Relaxed structures from a DFT study of As on Ga's site next to a vacancy of Ga in GaAs (F-43m)

They can include metastable forms, forms that only their symmetry keeps from distorting, and reference structures, such as a clean host or a free molecule. Many lattices were held, and may come from another functional. Learned potentials proposed many of the starting structures, and made any amorphous part.

A supercell with the defect (109 As and 106 Ga atoms, charge -1), relaxed in r2SCAN:
215
Lattice="0 0 -17.0037 17.0042 0 0 0 -17.0043 0" pbc="T T T"
Ga 2.828 -2.828 -16.973
As 1.447 -15.58 -15.558
As 7.092 -15.585 -15.591
As 12.73 -15.592 -15.635
As 4.242 -12.76 -15.587
As 9.92 -12.755 -15.593
As 15.568 -12.764 -15.62
As 1.413 -9.919 -15.591
As 7.083 -9.922 -15.59
As 12.751 -9.92 -15.592
As 4.248 -7.087 -15.59
As 9.923 -7.082 -15.589
As 15.584 -7.081 -15.594
As 1.412 -4.262 -15.592
As 7.085 -4.254 -15.588
As 12.772 -4.224 -15.598
As 4.267 -1.419 -15.587
As 9.919 -1.413 -15.594
As 15.568 -1.422 -15.623
Ga 14.148 -16.946 -14.19
Ga 5.675 -14.174 -14.177
Ga 11.343 -14.18 -14.188
Ga 16.954 -14.148 -14.164
Ga 2.829 -11.333 -14.175
Ga 8.507 -11.34 -14.176
Ga 14.163 -11.345 -14.181
Ga 5.67 -8.504 -14.172
Ga 11.337 -8.501 -14.172
Ga 16.998 -8.501 -14.177
Ga 2.836 -5.675 -14.168
Ga 8.507 -5.669 -14.17
Ga 14.163 -5.659 -14.186
Ga 0.032 -2.829 -14.175
Ga 5.681 -2.845 -14.161
Ga 11.331 -2.832 -14.186
Ga 8.51 -0.006 -14.176
Ga 2.863 -0.048 -14.142
As 4.251 -15.583 -12.753
As 9.921 -15.587 -12.758
As 1.417 -12.761 -12.762
As 7.085 -12.755 -12.755
As 12.749 -12.756 -12.758
As 4.249 -9.92 -12.755
As 9.919 -9.92 -12.754
As 15.584 -9.924 -12.763
As 1.414 -7.087 -12.756
As 7.086 -7.086 -12.753
As 12.755 -7.08 -12.756
As 4.252 -4.255 -12.752
As 9.922 -4.248 -12.753
As 15.582 -4.234 -12.77
As 7.089 -1.416 -12.751
As 12.765 -1.415 -12.774
As 15.582 -15.586 -12.744
As 1.417 -1.42 -12.737
Ga 11.346 -16.999 -11.341
Ga 2.827 -14.174 -11.33
Ga 8.506 -14.173 -11.336
Ga 14.157 -14.164 -11.324
Ga 5.668 -11.338 -11.336
Ga 11.336 -11.338 -11.335
Ga 16.995 -11.341 -11.338
Ga 2.832 -8.504 -11.334
Ga 8.505 -8.502 -11.334
Ga 14.168 -8.504 -11.341
Ga 0 -5.66 -11.345
Ga 5.672 -5.67 -11.332
Ga 11.34 -5.662 -11.332
Ga 2.843 -2.845 -11.323
Ga 8.51 -2.831 -11.329
Ga 14.171 -2.822 -11.334
Ga 5.676 -0.006 -11.328
Ga 16.998 0.001 -11.319
As 1.413 -15.585 -9.912
As 7.093 -15.589 -9.911
As 12.754 -15.589 -9.912
As 4.249 -12.755 -9.919
As 9.92 -12.756 -9.918
As 15.587 -12.755 -9.915
As 1.414 -9.922 -9.921
As 7.085 -9.919 -9.919
As 12.754 -9.918 -9.92
As 4.251 -7.086 -9.918
As 9.92 -7.082 -9.918
As 15.586 -7.082 -9.928
As 1.416 -4.254 -9.919
As 7.087 -4.249 -9.917
As 12.754 -4.242 -9.916
As 4.253 -1.416 -9.916
As 9.929 -1.414 -9.916
As 15.584 -1.415 -9.91
Ga 8.529 -16.997 -8.475
Ga 14.169 -17 -8.47
Ga 5.669 -14.173 -8.498
Ga 11.334 -14.171 -8.485
Ga 16.982 -14.187 -8.479
Ga 2.828 -11.34 -8.498
Ga 8.504 -11.337 -8.5
Ga 14.164 -11.341 -8.495
Ga 5.67 -8.502 -8.499
Ga 11.338 -8.499 -8.499
Ga 17.001 -8.501 -8.5
Ga 2.834 -5.669 -8.497
Ga 8.509 -5.662 -8.495
Ga 14.175 -5.662 -8.498
Ga 0 -2.839 -8.493
Ga 5.675 -2.831 -8.494
Ga 11.355 -2.811 -8.476
Ga 2.828 -0.006 -8.495
As 4.246 -15.587 -7.083
As 15.581 -15.589 -7.055
As 1.411 -12.755 -7.085
As 7.087 -12.756 -7.085
As 12.758 -12.757 -7.079
As 4.25 -9.92 -7.085
As 9.919 -9.917 -7.085
As 15.587 -9.923 -7.082
As 1.415 -7.082 -7.081
As 7.086 -7.082 -7.084
As 12.752 -7.079 -7.084
As 4.251 -4.248 -7.082
As 9.923 -4.244 -7.081
As 15.58 -4.245 -7.082
As 1.409 -1.413 -7.086
As 7.088 -1.414 -7.075
As 12.765 -1.411 -7.051
As 9.96 -15.602 -7.044
Ga 5.663 -16.999 -5.658
Ga 2.816 -14.18 -5.662
Ga 8.519 -14.171 -5.67
Ga 16.991 -11.356 -5.651
Ga 5.67 -11.338 -5.668
Ga 11.334 -11.344 -5.67
Ga 2.832 -8.501 -5.667
Ga 8.506 -8.499 -5.666
Ga 14.168 -8.501 -5.668
Ga 5.672 -5.662 -5.664
Ga 17.001 -5.651 -5.666
Ga 11.353 -5.645 -5.651
Ga 2.818 -2.832 -5.674
Ga 11.447 -16.945 -5.557
Ga 14.09 -14.232 -5.609
Ga 8.528 -2.811 -5.649
Ga 14.248 -2.773 -5.608
Ga 16.925 -0.098 -5.622
As 1.369 -15.591 -4.274
As 7.092 -15.589 -4.251
As 4.246 -12.756 -4.255
As 15.57 -12.781 -4.251
As 1.412 -9.92 -4.253
As 7.084 -9.918 -4.251
As 12.752 -9.921 -4.252
As 9.92 -7.079 -4.252
As 15.584 -7.08 -4.253
As 7.088 -4.242 -4.25
As 12.753 -4.215 -4.251
As 9.925 -12.758 -4.246
As 4.248 -7.08 -4.25
As 1.405 -4.224 -4.232
As 4.23 -1.415 -4.239
As 9.954 -1.411 -4.239
As 12.942 -15.702 -4.062
As 15.407 -1.244 -4.126
Ga 16.849 -2.776 -2.961
Ga 2.814 -16.945 -2.856
Ga 11.395 -14.232 -2.914
Ga 14.153 -5.65 -2.851
Ga 8.534 -17 -2.835
Ga 5.68 -14.164 -2.847
Ga 16.942 -14.234 -2.796
Ga 14.167 -11.355 -2.837
Ga 2.823 -11.345 -2.842
Ga 8.51 -11.341 -2.84
Ga 5.663 -8.503 -2.836
Ga 11.336 -8.501 -2.836
Ga 16.996 -8.5 -2.839
Ga 2.818 -5.659 -2.841
Ga 8.506 -5.662 -2.829
Ga 5.67 -2.822 -2.834
Ga 11.397 -2.772 -2.756
As 15.392 -15.785 -1.613
As 12.879 -1.244 -1.598
As 4.26 -15.586 -1.423
As 9.949 -15.589 -1.424
As 1.384 -12.764 -1.437
As 7.089 -12.755 -1.418
As 12.753 -12.781 -1.434
As 4.242 -9.924 -1.42
As 9.922 -9.922 -1.418
As 15.582 -9.92 -1.422
As 1.41 -7.081 -1.42
As 7.077 -7.082 -1.419
As 12.751 -7.08 -1.42
As 4.233 -4.234 -1.423
As 9.923 -4.245 -1.424
As 15.569 -4.23 -1.435
As 1.381 -1.422 -1.438
As 7.094 -1.415 -1.421
Ga 14.044 -2.775 -0.155
As 16.953 -16.925 -0.051
Ga 14.209 -14.234 -0.063
Ga 2.84 -14.148 -0.051
Ga 11.383 -0.098 -0.08
Ga 8.526 -14.187 -0.023
Ga 11.353 -11.355 -0.013
Ga 5.666 -11.341 -0.009
Ga 16.998 -11.335 -0.006
Ga 2.827 -8.501 -0.007
Ga 8.504 -8.501 -0.003
Ga 14.165 -8.5 -0.008
Ga 5.659 -5.66 0
Ga 11.339 -5.651 -0.003
Ga 16.977 -5.654 -0.027
Ga 8.511 -2.839 0
Ga 5.685 0.001 -0.007
